Relaxed point defects in LiZr2Cu3O6 (C2/m)

Each is one defect in a periodic cell, named by the atoms that it adds and removes. Nearby atoms may have rearranged, and its site needn't be the most stable one. Unless it was free, the lattice is the bulk crystal's, which may come from another functional.

O in place of one Li atom (Cu18Li5O37Zr12, charge -2, atomic moments summing to 1 μB), loosely relaxed in r2SCAN:
72
Lattice="0 -9.6936 0 8.4073 -4.8468 -0.003 -3.743 0 11.4847" pbc="T T T"
Zr 5.619 -12.929 0.024
Zr 2.81 -8.058 0.071
Zr -0.011 -6.429 0.082
Zr 2.756 -11.289 0.186
Li 5.608 -9.651 0.463
O 7.319 -6.689 0.989
O 4.655 -11.326 1.109
O 7.664 -9.623 1.083
O 4.605 -7.862 1.096
O 1.804 -6.531 1.147
O 4.928 -4.917 1.05
O 1.628 -3.073 1.095
O 7.35 -12.677 1.176
O 2.108 -9.62 1.233
Cu 7.453 -6.643 2.812
Cu 4.715 -11.327 2.918
Cu 4.68 -7.844 2.909
Cu 4.747 -4.962 2.858
Cu -0.803 -4.755 2.899
Cu 1.671 -3.157 2.913
Cu 1.921 -9.617 3.014
Cu -0.925 -7.928 2.972
Cu 1.882 -6.487 2.966
O -0.752 -1.668 4.649
O 4.786 -11.318 4.733
O 4.659 -7.936 4.747
O -0.987 -4.884 4.721
O 4.558 -4.885 4.681
O 1.854 -3.122 4.748
O 1.804 -9.704 4.818
O -0.902 -7.969 4.794
O 1.986 -6.482 4.798
Zr 6.568 -8.036 5.541
Zr 3.746 -3.218 5.582
Zr 0.966 -8.042 5.702
Li 3.739 -9.661 5.797
Li -1.86 -9.636 5.787
Li 0.963 -4.826 5.826
Zr -1.863 -6.423 5.925
Zr 0.936 -11.294 5.953
Zr 3.761 -6.424 5.978
O 5.698 -6.469 6.71
O 5.523 -12.858 6.785
O 2.826 -11.371 6.794
O 5.714 -9.578 6.777
O 0.009 -6.494 6.822
O 2.964 -4.713 6.827
O 0.103 -9.622 6.857
O 2.718 -7.986 6.922
O -0.131 -3.125 6.853
Cu -2.591 -1.58 8.54
Cu 2.814 -11.239 8.623
Cu -2.744 -7.935 8.611
Cu -0.155 -6.487 8.634
Cu 3.315 -5.175 8.618
Cu -2.733 -4.854 8.6
Cu 0.002 -9.703 8.685
Cu -0.132 -3.085 8.701
Cu 2.618 -8.381 8.792
O 3.518 -6.787 9.609
O 2.371 -4.657 10.222
O -2.471 -1.813 10.33
O 2.921 -11.457 10.418
O -2.657 -7.79 10.409
O -0.011 -6.497 10.439
O -2.887 -4.841 10.41
O -0.245 -9.688 10.479
O -0.001 -3.116 10.54
O 2.519 -8.525 10.634
Zr 4.575 -7.986 11.199
Zr 1.945 -6.466 11.211
Li -0.958 -4.828 11.321

O in place of one Cu atom (Cu17Li6O37Zr12, charge +1), loosely relaxed in r2SCAN:
72
Lattice="0 -9.6936 0 8.4073 -4.8468 -0.003 -3.743 0 11.4847" pbc="T T T"
Zr 0.096 -6.498 0.028
Zr 5.639 -6.492 0.01
Zr 0.04 -3.285 0.005
Zr 2.825 -8.085 0.06
Li 2.848 -4.923 0.126
O 1.898 -6.542 0.898
O 4.647 -11.427 1.037
O 4.691 -8.058 1.048
O 7.475 -6.571 1.036
O 1.88 -3.183 1.039
O 7.45 -12.856 1.061
O 2.023 -9.745 1.077
O 4.829 -4.863 1.057
O 7.797 -9.729 1.187
Cu -0.911 -1.593 2.848
Cu 7.392 -12.946 2.878
Cu 4.594 -11.439 2.857
Cu 1.849 -9.781 2.886
Cu 4.683 -8.039 2.856
Cu 4.732 -4.759 2.871
Cu 1.929 -3.146 2.865
Cu -0.258 -5.104 3.015
O 1.377 -5.993 3.398
O 4.634 -11.393 4.681
O 1.695 -9.596 4.698
O -0.91 -7.994 4.701
O 4.677 -7.968 4.669
O -1.046 -4.813 4.701
O 4.505 -4.772 4.682
O 1.928 -3.118 4.694
O -0.969 -1.669 4.667
O 1.683 -6.383 4.766
Zr 6.469 -11.283 5.648
Zr 3.717 -6.411 5.642
Zr 0.888 -1.599 5.611
Li 3.685 -9.651 5.702
Li 6.489 -4.822 5.742
Zr 6.504 -8.064 5.758
Zr 3.687 -12.884 5.868
Zr 0.818 -8.099 5.898
Li 0.858 -4.814 5.957
O 5.615 -9.681 6.738
O 5.544 -12.807 6.802
O 2.664 -11.32 6.793
O -0.001 -9.736 6.793
O 2.693 -7.891 6.759
O -0.169 -6.514 6.826
O 5.463 -6.513 6.76
O 2.865 -4.85 6.807
O -0.075 -3.105 6.77
Cu 5.59 -12.937 8.624
Cu 2.79 -11.307 8.618
Cu -0.037 -9.724 8.613
Cu 5.475 -9.677 8.55
Cu 2.776 -7.996 8.595
Cu -0.036 -6.595 8.63
Cu 5.58 -6.523 8.587
Cu 2.853 -4.852 8.625
Cu -0.002 -3.12 8.593
O 2.881 -11.384 10.435
O -0.062 -9.723 10.422
O -2.748 -8.109 10.443
O 2.891 -8.025 10.425
O 0.123 -6.606 10.425
O -2.969 -4.868 10.36
O 2.752 -4.879 10.434
O 0.098 -3.17 10.407
O -2.729 -1.741 10.409
Li 1.805 -9.729 11.416
Zr -0.912 -1.641 11.448
Li -3.705 -0.038 11.415
Zr 1.919 -12.934 11.456

O in place of one Cu atom (Cu17Li6O37Zr12, charge -1), loosely relaxed in r2SCAN:
72
Lattice="0 -9.6936 0 8.4073 -4.8468 -0.003 -3.743 0 11.4847" pbc="T T T"
Zr 5.638 -12.853 0.022
Zr 2.829 -7.988 0.07
Zr 0.085 -6.405 0.066
Zr 0.03 -3.175 0.055
Li 2.815 -4.805 0.169
O 1.897 -6.447 0.95
O 4.714 -7.947 1
O 7.415 -6.484 1.028
O 4.817 -4.827 1.019
O 1.868 -3.051 1.048
O 7.392 -12.719 1.12
O 4.633 -11.325 1.051
O 2.164 -9.684 1.112
O 7.585 -9.628 1.086
Cu 4.87 -8.011 2.821
Cu 4.797 -4.804 2.845
Cu 7.292 -12.83 2.947
Cu 4.714 -11.298 2.884
Cu 7.338 -9.569 2.897
Cu 7.461 -6.563 2.862
Cu 1.87 -3.018 2.876
Cu 2.057 -9.815 2.952
O 0.59 -8.684 3.243
O 4.714 -7.928 4.635
O 4.762 -11.345 4.71
O 1.929 -6.457 4.696
O -1.079 -4.876 4.72
O 4.594 -4.861 4.654
O 1.886 -3.122 4.695
O -0.794 -1.681 4.684
O 2.04 -9.87 4.772
O -1.164 -7.947 4.761
Zr 0.922 -8.094 5.285
Zr 6.526 -8.021 5.626
Li 0.908 -4.944 5.56
Zr 3.752 -3.237 5.613
Li 6.511 -14.51 5.781
Li 3.715 -9.694 5.834
Zr 3.625 -6.483 5.768
Zr 0.954 -11.314 5.923
Zr -1.888 -6.417 5.981
O 0.109 -9.598 6.683
O 2.705 -8.072 6.699
O 0.009 -6.602 6.698
O 2.798 -11.465 6.847
O 5.646 -9.576 6.813
O 5.567 -6.534 6.765
O 2.974 -4.793 6.796
O -0.096 -3.17 6.81
O 5.47 -12.822 6.87
Cu 0.037 -9.576 8.518
Cu 2.764 -8.026 8.528
Cu 0.108 -6.626 8.516
Cu 5.542 -9.591 8.627
Cu 5.589 -6.459 8.587
Cu 2.921 -4.786 8.611
Cu -0.015 -3.153 8.622
Cu 5.514 -12.909 8.69
Cu 2.826 -11.371 8.655
O -0.105 -9.616 10.349
O 0.099 -6.568 10.345
O 2.928 -7.939 10.366
O -2.932 -4.772 10.446
O 2.776 -4.755 10.431
O 0.083 -3.127 10.442
O -2.761 -1.623 10.428
O 2.881 -11.33 10.467
O -2.785 -8.043 10.521
Li 4.656 -14.494 11.391
Zr -0.9 -11.229 11.367
Zr 1.892 -6.418 11.355
Li 1.921 -9.641 11.464

O in place of one Cu atom (Cu17Li6O37Zr12, charge -3), loosely relaxed in r2SCAN:
72
Lattice="0 -9.6936 0 8.4073 -4.8468 -0.003 -3.743 0 11.4847" pbc="T T T"
Zr 5.601 -12.871 0.062
Zr -0.007 -3.218 0.111
Li 2.821 -4.885 0.15
Zr 2.793 -8.047 0.588
O 1.75 -6.318 0.939
O 1.709 -9.911 0.951
O 7.517 -9.675 1.04
O 4.952 -8.011 0.989
O 7.43 -6.47 1.003
O 4.799 -4.849 1.033
O 1.847 -3.128 1.03
O 7.384 -12.726 1.105
O 4.531 -11.382 1.052
O 2.881 -8.249 2.511
Cu 1.644 -9.866 2.839
Cu -0.797 -1.614 2.845
Cu 7.293 -12.874 2.919
Cu 4.678 -11.366 2.872
Cu 7.27 -9.558 2.86
Cu 4.852 -8.121 2.864
Cu 4.798 -4.74 2.851
Cu 1.799 -2.943 2.868
O 4.76 -11.347 4.704
O 1.637 -9.742 4.713
O -0.976 -7.97 4.749
O 4.652 -7.978 4.697
O -1.01 -4.921 4.704
O 4.565 -4.838 4.658
O 1.866 -3.097 4.717
O -0.835 -1.599 4.7
O 1.841 -6.427 4.856
Zr 6.52 -8.041 5.481
Li 0.915 -4.811 5.539
Zr 3.724 -12.896 5.623
Zr 0.926 -8.028 5.608
Li 3.725 -9.631 5.719
Zr 3.659 -6.447 5.742
Li 6.508 -4.845 5.812
Zr 0.902 -11.26 5.928
Zr -1.885 -6.431 5.926
O 5.675 -9.588 6.743
O 2.76 -8.075 6.726
O 5.592 -6.519 6.69
O 2.797 -11.358 6.782
O 2.995 -4.766 6.814
O -0.133 -3.174 6.755
O 5.476 -12.816 6.861
O 0.099 -9.621 6.902
O -0.098 -6.646 6.909
Cu 2.902 -8.037 8.536
Cu 5.611 -6.589 8.504
Cu 2.802 -11.324 8.607
Cu 5.498 -9.595 8.552
Cu 2.921 -4.759 8.627
Cu -0.058 -3.171 8.579
Cu -0.041 -9.546 8.735
Cu -2.794 -8.033 8.711
Cu -0.149 -6.661 8.741
O 2.933 -7.928 10.34
O -2.781 -1.805 10.315
O 2.785 -11.366 10.419
O -3.048 -4.772 10.356
O 2.746 -4.756 10.43
O 0.07 -3.158 10.396
O -2.775 -8.073 10.543
O -0.099 -9.571 10.565
O -0.018 -6.568 10.553
Zr -0.983 -11.25 11.327
Zr 1.852 -6.459 11.345
Zr -3.676 -6.449 11.431
Li -3.716 -0.005 11.414
Li 1.858 -9.612 11.455

O in place of one Cu atom (Cu17Li6O37Zr12, charge -2, atomic moments summing to 1 μB), loosely relaxed in r2SCAN:
72
Lattice="0 -9.6936 0 8.4073 -4.8468 -0.003 -3.743 0 11.4847" pbc="T T T"
Zr 5.631 -12.851 0.093
Zr 2.83 -8.001 0.086
Zr 0.072 -6.415 0.063
Zr 0.027 -3.178 0.076
Li 2.809 -4.801 0.161
O 1.898 -6.44 0.926
O 4.614 -11.308 1.05
O 4.72 -7.95 0.994
O 7.404 -6.48 1.022
O 4.791 -4.85 1.018
O 1.872 -3.056 1.036
O 7.409 -12.735 1.091
O 2.173 -9.698 1.078
O 7.576 -9.634 1.088
Cu 4.862 -8.035 2.819
Cu 7.25 -12.859 2.932
Cu 4.677 -11.292 2.897
Cu 2.104 -9.833 2.941
Cu 7.319 -9.589 2.899
Cu 4.813 -4.775 2.852
Cu 1.888 -3.005 2.871
Cu -0.93 -1.691 2.859
O 0.666 -8.573 3.243
O 4.733 -7.92 4.635
O 4.744 -11.336 4.733
O 1.948 -6.43 4.712
O -1.083 -4.874 4.723
O 4.604 -4.858 4.662
O 1.888 -3.138 4.695
O -0.795 -1.69 4.68
O 2.054 -9.9 4.803
O -1.198 -7.963 4.783
Zr 0.917 -8.097 5.221
Zr 6.535 -8.026 5.647
Li 0.921 -4.934 5.579
Zr 3.753 -3.239 5.613
Li 6.517 -14.494 5.778
Li 3.714 -9.701 5.837
Zr 3.63 -6.484 5.765
Zr 0.97 -11.29 5.898
Zr -1.873 -6.443 5.965
O 0.098 -9.594 6.666
O 2.723 -8.073 6.697
O 0.023 -6.58 6.686
O 5.645 -9.584 6.817
O 5.577 -6.529 6.773
O 2.981 -4.801 6.811
O -0.091 -3.164 6.814
O 5.458 -12.819 6.886
O 2.785 -11.508 6.873
Cu 0.044 -9.563 8.496
Cu 2.766 -8.021 8.524
Cu 0.132 -6.628 8.499
Cu 5.53 -9.592 8.627
Cu 5.582 -6.456 8.592
Cu 2.912 -4.782 8.623
Cu 0.002 -3.153 8.624
Cu 5.499 -12.91 8.698
Cu 2.803 -11.395 8.674
O -0.103 -9.609 10.326
O 0.095 -6.583 10.33
O 2.929 -7.943 10.366
O -2.946 -4.767 10.445
O 2.762 -4.744 10.443
O 0.097 -3.132 10.443
O -2.781 -1.623 10.431
O 2.857 -11.329 10.483
O -2.785 -8.047 10.525
Zr -0.9 -11.224 11.34
Zr 1.884 -6.417 11.334
Li 4.653 -14.49 11.4
Li 1.916 -9.644 11.459

O in place of one Zr atom (Cu18Li6O37Zr11, charge -2, atomic moments summing to 1.9 μB), loosely relaxed in r2SCAN:
72
Lattice="0 -9.6936 0 8.4073 -4.8468 -0.003 -3.743 0 11.4847" pbc="T T T"
Li 5.599 -9.67 0
Zr 2.615 -7.961 0.033
Li 2.792 -4.88 0.002
Zr 0.009 -3.518 0.002
Zr 5.628 -6.483 0.065
O 7.815 -12.365 0.412
O 4.62 -8.01 1.026
O 7.452 -6.576 1.033
O 4.793 -4.818 0.994
O 4.641 -11.496 1.082
O 2.027 -9.702 1.117
O 7.317 -9.545 1.133
O 1.806 -3.132 1.096
O 2.133 -6.424 1.159
O 7.294 -13.386 1.278
Cu 4.692 -7.977 2.836
Cu 4.638 -4.843 2.798
Cu -0.912 -1.69 2.843
Cu 4.74 -11.415 2.874
Cu 1.839 -9.699 2.9
Cu 7.3 -9.593 2.896
Cu 2.054 -6.386 2.922
Cu 1.844 -3.164 2.894
Cu 7.397 -13.055 3.033
O 4.554 -4.875 4.638
O 4.801 -11.317 4.695
O 1.712 -9.704 4.712
O 4.656 -7.924 4.673
O 1.93 -6.462 4.749
O -1.039 -4.898 4.724
O 1.822 -3.127 4.72
O -0.838 -1.614 4.685
O -0.953 -7.974 4.818
Zr 6.524 -8.036 5.532
Zr 3.727 -3.191 5.518
Zr 0.938 -8.04 5.651
Li 0.912 -4.827 5.697
Li -1.877 -9.652 5.763
Li 3.742 -9.65 5.798
Zr 0.912 -11.279 5.908
Zr 3.751 -6.416 5.887
Zr -1.881 -6.418 5.966
O 2.828 -11.344 6.705
O 5.465 -12.858 6.754
O 5.662 -9.575 6.76
O 2.743 -8.012 6.764
O 0.007 -6.495 6.803
O 5.615 -6.524 6.771
O 2.934 -4.736 6.761
O -0.135 -3.15 6.769
O 0.12 -9.617 6.858
Cu 2.588 -11.201 8.509
Cu 5.597 -13.058 8.555
Cu 2.842 -7.972 8.587
Cu 0.001 -6.514 8.624
Cu 2.859 -4.847 8.578
Cu -2.643 -4.715 8.594
Cu -0.082 -3.159 8.605
Cu -2.78 -1.718 8.622
Cu 0.05 -9.684 8.697
O 2.392 -11.155 10.241
O -2.667 -8.405 10.292
O 2.897 -7.946 10.382
O 0.077 -6.596 10.413
O 2.707 -4.855 10.375
O -2.671 -4.739 10.363
O 0.07 -3.143 10.415
O -2.738 -1.745 10.437
O -0.107 -9.679 10.496
Li 4.685 -5.001 11.22
Zr 2.004 -12.808 11.334
Zr -0.943 -1.618 11.469

O in place of one Zr atom (Cu18Li6O37Zr11, charge -4), loosely relaxed in r2SCAN:
72
Lattice="0 -9.6936 0 8.4073 -4.8468 -0.003 -3.743 0 11.4847" pbc="T T T"
Zr 5.831 -12.715 0.031
Zr 2.609 -7.9 0.007
Zr 5.616 -6.4 0.029
Li 2.774 -4.788 0.007
O 4.633 -7.927 1.013
O 7.432 -6.504 1.009
O 4.794 -4.755 1.009
O 4.535 -11.404 1.101
O 2.076 -9.645 1.099
O 7.267 -9.38 1.107
O 2.137 -6.356 1.126
O 1.792 -3.042 1.085
O 7.507 -13.507 1.218
O 7.341 -11.972 1.259
Cu 4.715 -7.997 2.829
Cu 4.659 -4.853 2.817
Cu -0.901 -1.611 2.841
Cu 4.632 -11.348 2.895
Cu 1.847 -9.714 2.888
Cu 7.239 -9.576 2.869
Cu 2.073 -6.42 2.896
Cu 1.861 -3.123 2.887
Cu -0.954 -8.637 3.045
O 4.792 -11.35 4.711
O 1.776 -9.814 4.717
O 4.648 -7.983 4.68
O 1.963 -6.514 4.722
O -1.04 -4.989 4.685
O 4.543 -4.96 4.651
O 1.82 -3.174 4.72
O -0.795 -1.69 4.697
O -0.98 -8.065 4.782
Zr 0.938 -8.114 5.518
Zr 6.546 -8.122 5.481
Zr 3.736 -3.255 5.481
Li 3.729 -9.738 5.731
Li 0.948 -4.895 5.724
Li -1.836 -9.704 5.856
Zr 3.746 -6.478 5.925
Zr -1.871 -6.493 5.958
Zr 0.923 -1.659 5.969
O 5.468 -12.934 6.735
O 2.848 -11.435 6.707
O 5.696 -9.639 6.745
O 2.707 -8.084 6.728
O 0.04 -6.576 6.733
O 5.643 -6.587 6.74
O 2.905 -4.782 6.748
O 0.105 -9.644 6.795
O -0.13 -3.242 6.778
Cu 2.585 -11.313 8.513
Cu 2.804 -7.96 8.547
Cu 5.603 -13.002 8.56
Cu 0.072 -9.689 8.638
Cu -0.014 -6.528 8.563
Cu 5.603 -6.524 8.588
Cu -2.602 -4.772 8.578
Cu 2.819 -4.8 8.577
Cu -0.023 -3.173 8.628
O 2.49 -11.239 10.272
O -2.698 -8.241 10.332
O 2.888 -7.871 10.34
O -2.673 -4.629 10.341
O -0.079 -9.623 10.446
O 0.085 -6.543 10.361
O 2.698 -4.766 10.377
O 0.083 -3.102 10.449
O -2.773 -1.645 10.411
Li 4.693 -4.862 11.21
Zr -0.929 -11.251 11.39
Li 1.882 -9.617 11.423
Zr -3.733 -3.419 11.473

O in place of one Zr atom (Cu18Li6O37Zr11, charge -1, atomic moments summing to 3 μB), loosely relaxed in r2SCAN:
72
Lattice="0 -9.6936 0 8.4073 -4.8468 -0.003 -3.743 0 11.4847" pbc="T T T"
Zr 2.812 -11.303 0.007
Li 5.597 -9.665 0.014
Zr 2.615 -7.956 0.02
Li 2.793 -4.867 0.008
Zr 0.016 -3.484 0.001
Zr 5.615 -6.477 0.054
O 7.788 -12.292 0.468
O 4.623 -8.013 1.023
O 7.452 -6.568 1.024
O 4.807 -4.804 1.002
O 4.645 -11.488 1.089
O 2.038 -9.692 1.113
O 7.31 -9.508 1.13
O 1.813 -3.122 1.099
O 7.361 -13.435 1.246
O 2.157 -6.414 1.153
Cu 4.696 -7.989 2.835
Cu 7.474 -6.523 2.834
Cu 4.669 -4.84 2.809
Cu 4.695 -11.413 2.883
Cu 1.852 -9.697 2.896
Cu 7.247 -9.531 2.884
Cu 2.103 -6.374 2.911
Cu 1.869 -3.174 2.896
Cu 7.414 -13.182 3.021
O 4.56 -4.879 4.647
O 4.775 -11.321 4.7
O 1.716 -9.71 4.706
O 4.664 -7.931 4.673
O 1.929 -6.474 4.731
O -1.057 -4.894 4.703
O 1.824 -3.141 4.719
O -0.855 -1.629 4.677
O -0.954 -7.989 4.798
Zr 3.721 -3.201 5.544
Zr 0.941 -8.046 5.648
Zr 6.526 -8.049 5.564
Li 0.916 -4.833 5.702
Li 6.519 -14.502 5.763
Li 3.734 -9.666 5.789
Zr 0.906 -11.285 5.868
Zr -1.893 -6.43 5.92
Zr 3.734 -6.425 5.867
O 2.803 -11.361 6.72
O 5.469 -12.857 6.764
O 5.674 -9.594 6.776
O 2.74 -8.021 6.763
O -0.006 -6.504 6.782
O 5.6 -6.538 6.782
O 2.922 -4.751 6.762
O -0.132 -3.143 6.786
O 0.123 -9.624 6.852
Cu 2.513 -11.203 8.516
Cu 5.587 -13.087 8.562
Cu 2.846 -7.966 8.583
Cu 0.018 -6.525 8.604
Cu 2.847 -4.871 8.576
Cu -2.614 -4.641 8.605
Cu -0.057 -3.136 8.619
Cu -2.786 -1.726 8.63
Cu 0.073 -9.695 8.689
O 2.389 -11.151 10.249
O -2.692 -8.391 10.304
O 2.906 -7.926 10.375
O 0.081 -6.595 10.393
O 2.698 -4.851 10.37
O -2.659 -4.714 10.36
O 0.084 -3.139 10.427
O -2.735 -1.737 10.444
O -0.109 -9.671 10.485
Li 4.69 -4.997 11.247
Zr 2.02 -12.815 11.363

O in place of one Zr atom (Cu18Li6O37Zr11, charge -3, atomic moments summing to 1 μB), loosely relaxed in r2SCAN:
72
Lattice="0 -9.6936 0 8.4073 -4.8468 -0.003 -3.743 0 11.4847" pbc="T T T"
Zr 5.787 -12.727 0.007
Zr 5.619 -6.417 0.006
Li 2.775 -4.816 0.007
O 4.633 -7.923 1.012
O 7.441 -6.491 1.023
O 4.828 -4.774 1.032
O 4.545 -11.401 1.096
O 2.072 -9.65 1.092
O 7.289 -9.403 1.116
O 2.105 -6.377 1.127
O 1.798 -3.056 1.08
O 7.559 -13.49 1.16
O 7.3 -12.059 1.45
Cu 4.698 -7.995 2.824
Cu 4.672 -4.857 2.827
Cu -0.887 -1.613 2.834
Cu 4.594 -11.34 2.889
Cu 1.878 -9.725 2.878
Cu 7.27 -9.536 2.874
Cu 2.04 -6.416 2.896
Cu 1.859 -3.106 2.88
Cu 7.395 -13.556 2.971
O 4.77 -11.344 4.702
O 1.743 -9.789 4.698
O -0.959 -8.07 4.711
O 4.663 -7.975 4.672
O 1.95 -6.513 4.722
O -1.038 -4.947 4.687
O 4.548 -4.931 4.655
O 1.823 -3.153 4.713
O -0.815 -1.682 4.678
Zr 6.532 -8.1 5.528
Zr 3.725 -3.246 5.515
Zr 0.933 -8.103 5.561
Li 0.936 -4.884 5.7
Li -1.861 -9.695 5.844
Li 3.738 -9.723 5.753
Zr -1.877 -6.491 5.907
Zr 3.746 -6.471 5.901
Zr 0.925 -11.332 5.958
O 5.483 -12.916 6.727
O 2.833 -11.414 6.732
O 5.696 -9.655 6.74
O 2.719 -8.075 6.729
O 0.01 -6.575 6.734
O 5.625 -6.572 6.749
O 2.898 -4.787 6.746
O 0.098 -9.643 6.803
O -0.131 -3.208 6.783
Cu 5.6 -12.98 8.556
Cu 2.658 -11.299 8.555
Cu 0.071 -9.676 8.644
Cu 2.818 -7.972 8.553
Cu -0.026 -6.513 8.567
Cu 5.605 -6.532 8.592
Cu -2.617 -4.794 8.577
Cu 2.797 -4.799 8.571
Cu -0.013 -3.169 8.632
O 2.577 -11.257 10.326
O -2.709 -8.247 10.328
O 2.897 -7.886 10.347
O -2.668 -4.659 10.344
O -0.065 -9.632 10.448
O 0.08 -6.529 10.368
O 2.689 -4.765 10.371
O -2.763 -1.667 10.411
O 0.113 -3.1 10.451
Li 4.705 -4.893 11.133
Zr -0.931 -11.247 11.398
Li 1.883 -9.624 11.443
Zr -1.139 -7.903 11.479
Zr -3.722 -3.436 11.462

Li in place of one O atom (Cu18Li7O35Zr12, charge +1), loosely relaxed in r2SCAN:
72
Lattice="0 -9.6936 0 8.4073 -4.8468 -0.003 -3.743 0 11.4847" pbc="T T T"
Li 5.592 -9.739 0.039
Zr 5.593 -6.494 0.138
Zr 2.765 -1.693 0.117
Zr -0.052 -6.496 0.243
Li -0.007 -0.057 0.202
O 7.355 -12.981 1.026
O 4.62 -11.493 1.04
O 1.895 -9.757 1.029
O 4.601 -8.081 1.05
O 7.46 -6.578 1.037
O 7.545 -9.652 1.081
O 4.791 -4.831 1.126
O 1.746 -3.213 1.117
Li 2.855 -4.786 1.409
Cu 1.667 -6.847 2.55
Cu 4.647 -11.45 2.872
Cu 1.817 -9.647 2.853
Cu -0.868 -8.062 2.855
Cu 4.58 -8.049 2.87
Cu -0.82 -4.926 2.91
Cu 1.703 -3.043 2.947
Cu -0.928 -1.668 2.878
Cu 4.949 -4.842 2.961
O 1.935 -6.65 4.531
O 4.709 -11.452 4.694
O 1.762 -9.704 4.675
O -0.893 -8.002 4.683
O 4.728 -8.04 4.68
O -1.016 -4.85 4.727
O 1.923 -3.143 4.748
O -0.905 -1.707 4.703
O 4.642 -4.81 4.753
Zr 3.698 -6.472 5.612
Zr 0.921 -11.283 5.742
Zr 6.529 -11.322 5.722
Zr 0.947 -8.063 5.714
Li 0.921 -4.797 5.728
Zr 3.732 -12.928 5.848
Li 3.735 -9.687 5.758
Zr 6.518 -8.085 5.79
Li 6.509 -4.88 5.78
O 2.74 -11.365 6.837
O 0.112 -9.682 6.816
O 5.658 -9.716 6.799
O 2.752 -7.965 6.779
O -0.057 -6.58 6.804
O 5.501 -6.566 6.78
O 2.846 -4.9 6.755
O -0.051 -3.137 6.798
O 5.548 -12.798 6.879
Cu 5.393 -9.793 8.607
Cu -0.015 -9.662 8.634
Cu 2.792 -8.025 8.605
Cu 0.028 -6.708 8.628
Cu 5.552 -6.61 8.597
Cu 2.677 -4.922 8.572
Cu 0.077 -3.103 8.601
Cu 2.82 -11.333 8.661
Cu -2.728 -7.87 8.703
Li -0.981 -4.918 10.265
O 2.776 -8.012 10.443
O 2.588 -4.959 10.396
O -0.032 -3.228 10.425
O -2.717 -1.783 10.417
O 2.872 -11.381 10.495
O -0.138 -9.786 10.462
O -2.727 -7.844 10.545
O 0.007 -6.56 10.48
O -2.923 -4.97 10.467
Zr 1.859 -3.271 11.34
Zr -0.919 -8.178 11.447
Zr 4.622 -8.124 11.354

Li in place of one O atom (Cu18Li7O35Zr12, charge +3), loosely relaxed in r2SCAN:
72
Lattice="0 -9.6936 0 8.4073 -4.8468 -0.003 -3.743 0 11.4847" pbc="T T T"
Zr 0.044 -6.383 0.032
Zr 5.71 -12.863 0.108
Li 5.614 -9.631 0.097
Zr 5.705 -6.367 0.089
Zr 0.036 -3.133 0.065
O 4.555 -11.303 0.938
O 4.565 -7.957 0.874
O 7.558 -9.616 1.018
O 1.939 -6.632 0.957
O 7.473 -12.707 1.122
O 4.754 -4.782 1.054
O 7.45 -6.471 1.177
O 1.77 -2.534 1.163
Li 0.873 -10.505 2.568
Cu 4.716 -7.951 2.708
Cu 4.666 -11.335 2.786
Cu 7.309 -9.693 2.827
Cu 1.99 -6.567 2.782
Cu 7.293 -12.824 2.916
Cu 4.649 -4.929 2.869
Cu 1.987 -3.18 2.858
Cu 6.977 -6.643 2.952
Cu 3.263 -9.38 4.15
O 1.47 -9.905 4.345
O 4.727 -11.502 4.608
O 4.635 -8.096 4.559
O 1.914 -6.649 4.6
O -1.199 -4.964 4.637
O -1.029 -8.134 4.72
O 4.523 -4.971 4.685
O 1.851 -3.259 4.667
O -0.992 -1.767 4.728
Zr 0.867 -8.201 5.543
Li 6.453 -4.944 5.624
Zr 3.701 -3.301 5.623
Zr 6.463 -8.193 5.683
Li 0.891 -4.937 5.666
Zr 6.489 -11.395 5.802
Zr 3.623 -6.509 5.812
Zr 0.855 -1.743 5.759
O 0.145 -9.758 6.75
O -0.016 -6.618 6.651
O -0.114 -3.304 6.725
O 5.444 -12.905 6.789
O 2.699 -11.479 6.781
Li 3.717 -9.796 6.787
O 2.645 -8.111 6.784
O 5.457 -6.698 6.755
O 2.814 -4.897 6.764
O 5.688 -9.765 6.906
Cu 0.143 -6.382 8.448
Cu -0.081 -9.685 8.547
Cu 0.046 -3.38 8.539
Cu 5.585 -12.871 8.587
Cu 2.75 -11.547 8.615
Cu 2.766 -7.887 8.61
Cu 5.572 -6.569 8.559
Cu 2.646 -4.826 8.583
Cu -2.625 -4.796 8.742
O 0.187 -6.312 10.277
O 2.932 -11.41 10.426
O -0.2 -9.64 10.384
O -2.771 -7.997 10.416
O 2.968 -7.811 10.432
O 2.702 -4.768 10.432
O 0.125 -3.266 10.372
O -2.771 -1.583 10.384
Li 4.61 -4.785 10.642
O -2.717 -4.717 10.586
Zr -0.809 -7.804 11.08
Zr -0.827 -1.726 11.133
Li -0.755 -4.855 11.302
